Relaxed structures from a DFT study of these cases:
- bis(ethylcyclopentadienyl)ruthenium adsorbed on a full inhibitor layer of 1-hexyne (bound by BuCCH → C6H9* + ½ H2; 5.6 per nm²) on bare TiN(100)
- bis(ethylcyclopentadienyl)ruthenium adsorbed on a full inhibitor layer of 1-hexyne (bound by BuCCH → C6H9* + ½ H2; 5.6 per nm²), less one molecule per cell, on bare TiN(100)

They can include metastable forms and reference structures, such as a clean host or a free molecule. Learned potentials proposed many of the starting structures, and made any amorphous part.

A slab (C74H108N80RuTi80), relaxed in r2SCAN+rVV10 with the first 80 atoms held:
343
Lattice="13.3585 0 0 0 13.3585 0 0 0 35" pbc="T T F"
N 0 0 6
N 6.679 0 6
Ti 4.676 0.668 6
Ti 11.355 0.668 6
N 2.672 1.336 6
N 9.351 1.336 6
Ti 0.668 2.004 6
Ti 7.347 2.004 6
N 5.343 2.672 6
N 12.023 2.672 6
Ti 3.34 3.34 6
Ti 10.019 3.34 6
N 1.336 4.008 6
N 8.015 4.008 6
Ti 6.011 4.676 6
Ti 12.691 4.676 6
N 4.008 5.343 6
N 10.687 5.343 6
Ti 2.004 6.011 6
Ti 8.683 6.011 6
N 0 6.679 6
N 6.679 6.679 6
Ti 4.676 7.347 6
Ti 11.355 7.347 6
N 2.672 8.015 6
N 9.351 8.015 6
Ti 0.668 8.683 6
Ti 7.347 8.683 6
N 5.343 9.351 6
N 12.023 9.351 6
Ti 3.34 10.019 6
Ti 10.019 10.019 6
N 1.336 10.687 6
N 8.015 10.687 6
Ti 6.011 11.355 6
Ti 12.691 11.355 6
N 4.008 12.023 6
N 10.687 12.023 6
Ti 2.004 12.691 6
Ti 8.683 12.691 6
Ti 0 0 8.112
Ti 6.679 0 8.112
N 4.676 0.668 8.112
N 11.355 0.668 8.112
Ti 2.672 1.336 8.112
Ti 9.351 1.336 8.112
N 0.668 2.004 8.112
N 7.347 2.004 8.112
Ti 5.343 2.672 8.112
Ti 12.023 2.672 8.112
N 3.34 3.34 8.112
N 10.019 3.34 8.112
Ti 1.336 4.008 8.112
Ti 8.015 4.008 8.112
N 6.011 4.676 8.112
N 12.691 4.676 8.112
Ti 4.008 5.343 8.112
Ti 10.687 5.343 8.112
N 2.004 6.011 8.112
N 8.683 6.011 8.112
Ti 0 6.679 8.112
Ti 6.679 6.679 8.112
N 4.676 7.347 8.112
N 11.355 7.347 8.112
Ti 2.672 8.015 8.112
Ti 9.351 8.015 8.112
N 0.668 8.683 8.112
N 7.347 8.683 8.112
Ti 5.343 9.351 8.112
Ti 12.023 9.351 8.112
N 3.34 10.019 8.112
N 10.019 10.019 8.112
Ti 1.336 10.687 8.112
Ti 8.015 10.687 8.112
N 6.011 11.355 8.112
N 12.691 11.355 8.112
Ti 4.008 12.023 8.112
Ti 10.687 12.023 8.112
N 2.004 12.691 8.112
N 8.683 12.691 8.112
N 6.677 0.002 10.248
Ti 4.674 0.672 10.234
Ti 11.353 0.668 10.233
N 2.67 1.336 10.249
Ti 0.668 2.006 10.235
Ti 7.343 2.004 10.233
N 12.021 2.672 10.248
Ti 3.336 3.339 10.233
Ti 10.019 3.342 10.233
N 8.014 4.009 10.248
Ti 6.012 4.679 10.232
Ti 12.688 4.674 10.231
N 4.007 5.344 10.248
N 10.685 5.346 10.25
Ti 2.006 6.014 10.231
Ti 8.68 6.012 10.231
N 0.001 6.678 10.247
Ti 4.672 7.347 10.231
Ti 11.358 7.348 10.229
N 9.354 8.016 10.247
Ti 0.667 8.684 10.23
Ti 7.351 8.686 10.228
N 5.346 9.352 10.249
N 12.023 9.354 10.25
Ti 3.342 10.023 10.231
Ti 10.019 10.022 10.231
N 8.015 10.691 10.249
Ti 6.011 11.358 10.232
Ti 12.692 11.358 10.237
N 10.687 12.023 10.248
Ti 2.001 12.691 10.235
Ti 8.683 12.695 10.233
N 13.357 0.002 10.252
N 9.349 1.339 10.251
N 5.341 2.676 10.25
N 1.334 4.01 10.251
N 6.678 6.683 10.251
N 2.671 8.019 10.251
N 1.336 10.688 10.254
N 4.007 12.026 10.25
Ti 13.356 0.006 12.259
N 4.675 0.677 12.317
N 11.345 0.659 12.308
Ti 9.347 1.343 12.256
N 0.672 2.011 12.316
N 7.336 1.997 12.312
Ti 5.339 2.68 12.256
N 3.327 3.33 12.312
N 10.027 3.346 12.313
Ti 1.332 4.015 12.258
N 6.023 4.683 12.31
N 12.677 4.663 12.307
Ti 10.684 5.351 12.255
N 2.021 6.016 12.306
N 8.672 6.005 12.31
Ti 6.676 6.691 12.258
N 4.662 7.337 12.306
N 11.377 7.349 12.302
Ti 2.67 8.025 12.258
N 0.655 8.669 12.307
N 7.374 8.687 12.298
Ti 12.024 9.351 12.253
N 3.366 10.022 12.304
N 10.013 10.011 12.314
Ti 8.015 10.693 12.255
N 6.004 11.345 12.315
N 12.7 11.357 12.343
Ti 4.009 12.027 12.255
N 1.994 12.678 12.316
N 8.68 12.7 12.317
Ti 6.674 0.017 12.514
Ti 2.666 1.351 12.517
Ti 12.016 2.686 12.514
Ti 8.009 4.028 12.508
Ti 4.003 5.362 12.509
Ti 13.357 6.691 12.506
Ti 9.348 8.032 12.501
Ti 5.342 9.364 12.498
Ti 1.333 10.699 12.512
Ti 10.681 12.031 12.503
C 8.084 3.777 14.548
C 4.113 5.074 14.547
C 0.152 6.347 14.533
C 9.536 7.737 14.529
C 5.565 8.992 14.517
C 1.558 10.321 14.529
C 2.647 1.103 14.562
C 12.049 2.407 14.556
C 10.604 11.862 14.552
C 6.632 13.158 14.559
C 5.944 8.276 15.442
C 1.917 9.584 15.446
C 4.348 4.382 15.535
C 0.426 5.632 15.495
C 9.883 7.036 15.478
C 2.692 0.461 15.608
C 12.153 1.735 15.579
C 8.264 3.104 15.559
C 6.637 12.552 15.628
C 10.548 11.491 15.72
H 7.057 6.647 16.101
H 2.917 7.865 16.058
H 1.355 3.921 16.218
H 10.918 5.367 16.152
H 5.224 2.666 16.304
H 9.052 1.373 16.383
H 12.829 13.336 16.439
C 6.37 7.399 16.514
C 2.321 8.675 16.501
H 3.311 12.069 16.518
C 0.725 4.738 16.596
C 10.255 6.146 16.556
H 7.255 10.845 16.612
C 12.284 0.881 16.743
C 8.474 2.25 16.71
C 4.612 3.506 16.659
C 6.693 11.76 16.84
C 2.784 12.992 16.794
H 13.15 4.258 16.917
H 9.354 5.618 16.893
H 5.497 6.838 16.87
H 1.423 8.192 16.906
H 12.177 9.6 16.916
H 11.287 0.532 17.043
H 7.505 1.852 17.036
H 3.664 3.058 16.984
C 10.576 11.033 17.092
H 5.682 11.423 17.105
H 1.778 12.666 17.094
H 4.051 9.729 17.224
H 9.816 10.252 17.234
H 7.983 8.562 17.331
H 12.72 11.222 17.273
H 11.895 7.241 17.424
H 6.285 4.547 17.526
H 2.381 5.796 17.474
C 11.945 10.487 17.515
H 0.634 1.832 17.639
H 10.172 3.264 17.557
C 3.116 9.331 17.635
H 4.484 0.625 17.665
C 10.935 6.825 17.749
C 7.044 8.12 17.686
H 8.314 12.842 17.747
C 5.306 4.178 17.849
C 1.413 5.399 17.795
H 10.298 11.854 17.769
C 12.986 1.525 17.941
C 9.185 2.924 17.887
C 3.491 0.291 17.984
H 6.408 8.948 18.014
H 2.549 10.181 18.024
C 7.332 12.464 18.042
H 0.816 6.257 18.127
H 10.32 7.668 18.079
H 12.454 2.442 18.22
H 8.626 3.821 18.179
H 4.726 5.055 18.158
H 2.941 1.19 18.284
H 6.733 13.341 18.314
H 4.04 7.54 18.385
H 11.735 4.999 18.548
H 7.94 6.353 18.519
H 2.18 3.566 18.605
H 6.024 2.346 18.709
H 9.862 1.093 18.776
C 3.413 8.355 18.766
H 0.327 8.833 18.838
C 11.135 5.848 18.9
C 7.311 7.185 18.858
H 8.022 10.64 18.931
H 4.181 11.814 18.854
H 0.23 13.036 18.867
C 5.463 3.232 19.031
C 1.594 4.426 18.951
C 11.987 10.16 19
C 13.062 0.599 19.148
C 9.318 1.994 19.084
H 2.478 7.883 19.088
H 0.616 4.024 19.236
H 10.163 5.429 19.181
H 6.364 6.733 19.176
H 11.233 9.398 19.229
C 7.468 11.534 19.238
C 3.617 12.7 19.167
H 4.475 2.866 19.334
H 0.745 10.473 19.329
H 12.048 0.291 19.433
H 8.322 1.652 19.385
C 0 9.68 19.447
H 2.617 12.336 19.439
H 6.472 11.185 19.537
H 11.698 11.052 19.571
H 5.02 9.498 19.674
H 8.909 8.348 19.766
H 3.231 5.478 19.919
H 12.776 6.872 19.889
H 11.017 2.982 20.003
H 7.148 4.242 19.953
C 7.965 7.874 20.049
C 4.088 9.008 19.965
H 5.274 0.358 20.126
H 1.417 1.545 20.081
C 11.792 6.461 20.126
C 6.157 3.871 20.226
C 2.259 5.045 20.171
H 9.179 12.482 20.176
C 0.396 1.248 20.339
C 10.019 2.631 20.275
H 3.441 9.766 20.416
C 8.163 12.171 20.433
C 4.286 13.327 20.382
H 11.183 7.276 20.529
H 7.316 8.654 20.455
H 0.011 9.375 20.495
H 9.458 3.492 20.647
H 5.581 4.719 20.606
H 1.642 5.843 20.591
H 13.225 2.15 20.655
H 4.329 8.274 20.738
H 3.695 0.799 20.778
H 7.626 13.058 20.781
H 11.925 5.719 20.918
H 8.177 7.163 20.851
H 6.279 3.159 21.045
H 2.417 4.305 20.959
H 10.127 1.922 21.099
H 0.448 0.575 21.195
H 4.417 12.599 21.187
H 8.231 11.473 21.27
H 1.903 8.064 21.404
H 12.843 11.386 21.548
H 2.143 11.787 21.581
H 10.586 11.17 22.274
H 12.778 7.72 22.406
C 1.63 8.078 22.447
C 0.09 11.517 22.431
C 1.502 11.729 22.447
C 0.316 7.904 22.979
H 11.081 9.65 23.017
C 10.665 10.638 23.225
C 2.521 8.279 23.544
H 3.587 8.437 23.476
Ru 1.047 9.886 23.518
H 9.654 10.514 23.616
C 12.969 11.52 23.78
C 1.909 11.87 23.808
C 11.543 11.397 24.214
H 2.915 12.048 24.155
C 0.382 7.998 24.406
H 11.13 12.403 24.363
C 0.746 11.738 24.627
C 1.754 8.23 24.748
H 11.681 8.161 24.866
H 11.511 10.909 25.193
C 12.595 7.803 25.349
H 12.449 6.728 25.511
H 2.145 8.347 25.747
H 0.72 11.803 25.705
H 12.977 9.557 26.558
C 12.775 8.493 26.695
H 0.252 8.065 27.252
H 11.88 8.386 27.309

A slab (C74H108N80RuTi80), relaxed in r2SCAN+rVV10 with the first 80 atoms held:
343
Lattice="13.3585 0 0 0 13.3585 0 0 0 35" pbc="T T F"
N 0 0 6
N 6.679 0 6
Ti 4.676 0.668 6
Ti 11.355 0.668 6
N 2.672 1.336 6
N 9.351 1.336 6
Ti 0.668 2.004 6
Ti 7.347 2.004 6
N 5.343 2.672 6
N 12.023 2.672 6
Ti 3.34 3.34 6
Ti 10.019 3.34 6
N 1.336 4.008 6
N 8.015 4.008 6
Ti 6.011 4.676 6
Ti 12.691 4.676 6
N 4.008 5.343 6
N 10.687 5.343 6
Ti 2.004 6.011 6
Ti 8.683 6.011 6
N 0 6.679 6
N 6.679 6.679 6
Ti 4.676 7.347 6
Ti 11.355 7.347 6
N 2.672 8.015 6
N 9.351 8.015 6
Ti 0.668 8.683 6
Ti 7.347 8.683 6
N 5.343 9.351 6
N 12.023 9.351 6
Ti 3.34 10.019 6
Ti 10.019 10.019 6
N 1.336 10.687 6
N 8.015 10.687 6
Ti 6.011 11.355 6
Ti 12.691 11.355 6
N 4.008 12.023 6
N 10.687 12.023 6
Ti 2.004 12.691 6
Ti 8.683 12.691 6
Ti 0 0 8.112
Ti 6.679 0 8.112
N 4.676 0.668 8.112
N 11.355 0.668 8.112
Ti 2.672 1.336 8.112
Ti 9.351 1.336 8.112
N 0.668 2.004 8.112
N 7.347 2.004 8.112
Ti 5.343 2.672 8.112
Ti 12.023 2.672 8.112
N 3.34 3.34 8.112
N 10.019 3.34 8.112
Ti 1.336 4.008 8.112
Ti 8.015 4.008 8.112
N 6.011 4.676 8.112
N 12.691 4.676 8.112
Ti 4.008 5.343 8.112
Ti 10.687 5.343 8.112
N 2.004 6.011 8.112
N 8.683 6.011 8.112
Ti 0 6.679 8.112
Ti 6.679 6.679 8.112
N 4.676 7.347 8.112
N 11.355 7.347 8.112
Ti 2.672 8.015 8.112
Ti 9.351 8.015 8.112
N 0.668 8.683 8.112
N 7.347 8.683 8.112
Ti 5.343 9.351 8.112
Ti 12.023 9.351 8.112
N 3.34 10.019 8.112
N 10.019 10.019 8.112
Ti 1.336 10.687 8.112
Ti 8.015 10.687 8.112
N 6.011 11.355 8.112
N 12.691 11.355 8.112
Ti 4.008 12.023 8.112
Ti 10.687 12.023 8.112
N 2.004 12.691 8.112
N 8.683 12.691 8.112
N 6.677 0.001 10.248
Ti 4.673 0.672 10.235
Ti 11.354 0.669 10.234
N 2.669 1.337 10.25
Ti 0.667 2.006 10.237
Ti 7.344 2.004 10.234
N 12.021 2.672 10.248
Ti 3.336 3.339 10.235
Ti 10.018 3.342 10.235
N 8.013 4.008 10.247
Ti 6.011 4.679 10.233
Ti 12.687 4.674 10.233
N 4.007 5.344 10.247
Ti 2.005 6.015 10.233
Ti 8.68 6.01 10.232
N 0.001 6.678 10.246
Ti 4.672 7.347 10.232
Ti 11.358 7.348 10.229
N 9.354 8.015 10.246
Ti 0.667 8.683 10.231
Ti 7.351 8.685 10.229
N 5.346 9.351 10.247
Ti 3.342 10.022 10.229
Ti 10.019 10.02 10.23
N 8.015 10.691 10.25
Ti 6.011 11.358 10.231
Ti 12.693 11.358 10.234
N 10.688 12.023 10.246
Ti 2.002 12.693 10.235
Ti 8.683 12.695 10.234
N -0.001 0.003 10.252
N 9.349 1.339 10.252
N 5.341 2.676 10.251
N 1.334 4.011 10.252
N 10.685 5.346 10.251
N 6.678 6.683 10.25
N 2.671 8.019 10.251
N 12.023 9.354 10.25
N 1.337 10.687 10.252
N 4.007 12.026 10.25
Ti 0 0.005 12.26
N 4.673 0.677 12.327
N 11.346 0.658 12.309
Ti 9.346 1.339 12.257
N 0.666 2.013 12.322
N 7.336 1.996 12.311
Ti 5.34 2.681 12.257
N 3.329 3.332 12.316
N 10.02 3.347 12.319
Ti 1.332 4.014 12.259
N 6.017 4.684 12.314
N 12.678 4.663 12.31
Ti 10.683 5.352 12.257
N 2.016 6.018 12.308
N 8.671 6.002 12.309
Ti 6.677 6.689 12.258
N 4.664 7.34 12.308
N 11.376 7.349 12.302
Ti 2.669 8.027 12.26
N 0.655 8.669 12.306
N 7.375 8.686 12.296
Ti 12.024 9.351 12.254
N 3.369 10.021 12.297
N 10.012 10.008 12.313
Ti 8.016 10.694 12.255
N 6.004 11.346 12.315
N 12.707 11.355 12.333
Ti 4.006 12.024 12.255
N 1.996 12.678 12.318
N 8.687 12.696 12.318
Ti 6.663 0.012 12.51
Ti 2.669 1.35 12.52
Ti 12.017 2.685 12.514
Ti 8.011 4.025 12.51
Ti 4.003 5.364 12.507
Ti -0.001 6.692 12.507
Ti 9.349 8.032 12.498
Ti 5.344 9.366 12.495
Ti 1.332 10.698 12.505
Ti 10.686 12.03 12.491
C 0.125 6.373 14.539
C 9.534 7.711 14.526
C 5.584 9.027 14.515
C 1.592 10.305 14.516
C 10.715 11.808 14.537
C 2.595 1.135 14.567
C 11.97 2.438 14.561
C 8.009 3.788 14.556
C 4.066 5.129 14.55
C 6.702 13.163 14.553
C 1.992 9.595 15.437
C 0.353 5.682 15.53
C 9.847 6.995 15.474
C 5.979 8.334 15.452
C 11.921 1.822 15.623
C 8.048 3.158 15.61
C 4.209 4.486 15.587
C 7.019 12.662 15.629
C 2.502 0.568 15.652
C 10.761 11.378 15.684
H 7.104 6.726 16.133
H 3.083 7.943 16.079
H 10.837 5.31 16.18
H 1.201 3.964 16.331
H 8.575 1.388 16.537
H 4.887 2.74 16.472
C 6.411 7.477 16.535
C 2.448 8.731 16.507
H 12.324 0.045 16.6
C 10.176 6.099 16.563
C 0.597 4.819 16.667
H 7.607 10.968 16.67
H 2.886 12.2 16.721
C 11.891 1.026 16.834
C 8.103 2.341 16.805
C 4.369 3.663 16.768
C 7.555 12.054 16.828
H 9.258 5.584 16.874
H 5.543 6.915 16.897
H 1.577 8.216 16.932
H 12.448 9.482 16.875
H 8.596 12.388 16.922
C 2.43 13.182 16.895
H 13 4.385 16.989
C 10.825 10.898 17.047
H 10.847 0.823 17.11
H 7.081 2.081 17.11
H 3.379 3.338 17.11
H 1.379 12.979 17.141
H 4.119 9.906 17.187
H 10.071 10.111 17.19
H 8.021 8.653 17.341
H 12.967 11.108 17.255
H 2.281 5.836 17.545
H 11.806 7.173 17.472
C 12.195 10.362 17.474
H 6.128 4.597 17.591
C 3.214 9.46 17.617
H 0.298 1.864 17.736
H 9.873 3.201 17.676
C 7.081 8.218 17.698
H 10.546 11.712 17.732
H 4.148 0.739 17.813
C 10.83 6.776 17.771
C 5.119 4.329 17.925
C 1.284 5.502 17.854
C 12.625 1.641 18.028
C 8.85 2.964 17.987
H 6.442 9.053 18.007
H 2.598 10.282 17.99
C 3.114 0.504 18.086
H 0.724 6.405 18.123
H 10.221 7.635 18.074
H 5.829 11.892 18.124
C 6.831 12.336 18.148
H 4.618 5.268 18.187
H 6.691 0.057 18.27
H 2.622 1.461 18.291
H 12.164 2.602 18.282
H 8.379 3.917 18.254
H 4.246 7.746 18.405
H 11.549 4.936 18.611
H 7.968 6.462 18.552
H 1.912 3.671 18.79
C 3.578 8.534 18.771
H 9.318 1.085 18.91
H 5.673 2.486 18.877
C 10.977 5.812 18.94
C 7.34 7.298 18.883
H 0.517 8.689 18.907
C 12.184 10.031 18.959
H 13.091 13.136 18.993
C 1.383 4.59 19.069
H 2.677 8.022 19.124
H 3.632 12.063 19.129
C 12.614 0.732 19.25
C 8.87 2.044 19.199
C 5.188 3.43 19.151
H 9.988 5.434 19.219
H 6.393 6.85 19.203
H 11.419 9.273 19.156
H 7.757 10.7 19.182
C 7.633 11.779 19.319
H 8.646 12.2 19.284
C 3.102 12.997 19.339
H 0.376 4.274 19.365
H 0.927 10.337 19.383
H 11.577 0.489 19.515
H 7.84 1.815 19.497
H 4.171 3.162 19.458
C 0.169 9.554 19.479
H 11.866 10.926 19.509
H 5.113 9.824 19.601
H 2.069 12.714 19.58
H 8.926 8.49 19.775
H 12.638 6.81 19.912
C 4.233 9.268 19.933
H 6.94 4.345 20.045
H 3.089 5.567 19.987
H 10.652 2.881 20.106
C 7.994 7.997 20.067
H 0.996 1.602 20.199
C 11.645 6.428 20.16
H 4.761 0.643 20.298
C 5.922 4.064 20.324
C 2.078 5.247 20.252
C 13.318 1.359 20.445
C 9.626 2.629 20.383
H 3.542 9.988 20.382
C 3.742 0.33 20.535
H 11.057 7.265 20.548
H 7.335 8.763 20.484
H 0.122 9.274 20.533
H 1.532 6.133 20.588
H 12.829 2.29 20.743
H 9.149 3.546 20.739
H 5.413 4.971 20.661
H 4.554 8.579 20.719
C 7.021 12.062 20.682
H 3.182 1.223 20.825
H 6.005 11.668 20.753
H 8.23 7.291 20.868
H 6.969 13.137 20.873
H 11.759 5.697 20.964
H 2.155 4.567 21.104
H 9.668 1.929 21.22
H 5.982 3.382 21.174
H 13.324 0.693 21.309
H 12.693 11.302 21.407
H 3.796 13.03 21.404
H 10.374 10.6 21.486
H 7.612 11.611 21.483
H 2.209 8.446 21.712
H 13.045 7.58 22.149
H 1.755 12.167 22.192
H 10.978 9.134 22.258
C 10.327 10.001 22.398
C 13.005 11.452 22.429
H 9.3 9.648 22.506
C 1.731 8.336 22.674
C 0.934 11.912 22.844
C 0.396 7.884 22.905
C 10.762 10.804 23.619
C 12.199 11.226 23.592
Ru 0.595 9.919 23.653
H 10.134 11.7 23.704
C 2.319 8.624 23.943
H 3.319 8.993 24.11
H 11.406 7.603 24.304
C 0.146 7.885 24.315
C 0.936 11.978 24.271
H 10.583 10.224 24.529
C 13.008 11.554 24.729
H 1.763 12.284 24.893
C 12.249 7.404 24.974
C 1.345 8.346 24.952
H 12.303 6.313 25.074
H 12.693 11.492 25.76
H 1.488 8.473 26.015
C 11.985 8.021 26.341
H 11.953 9.109 26.271
H 11.037 7.671 26.75
H 12.769 7.757 27.053
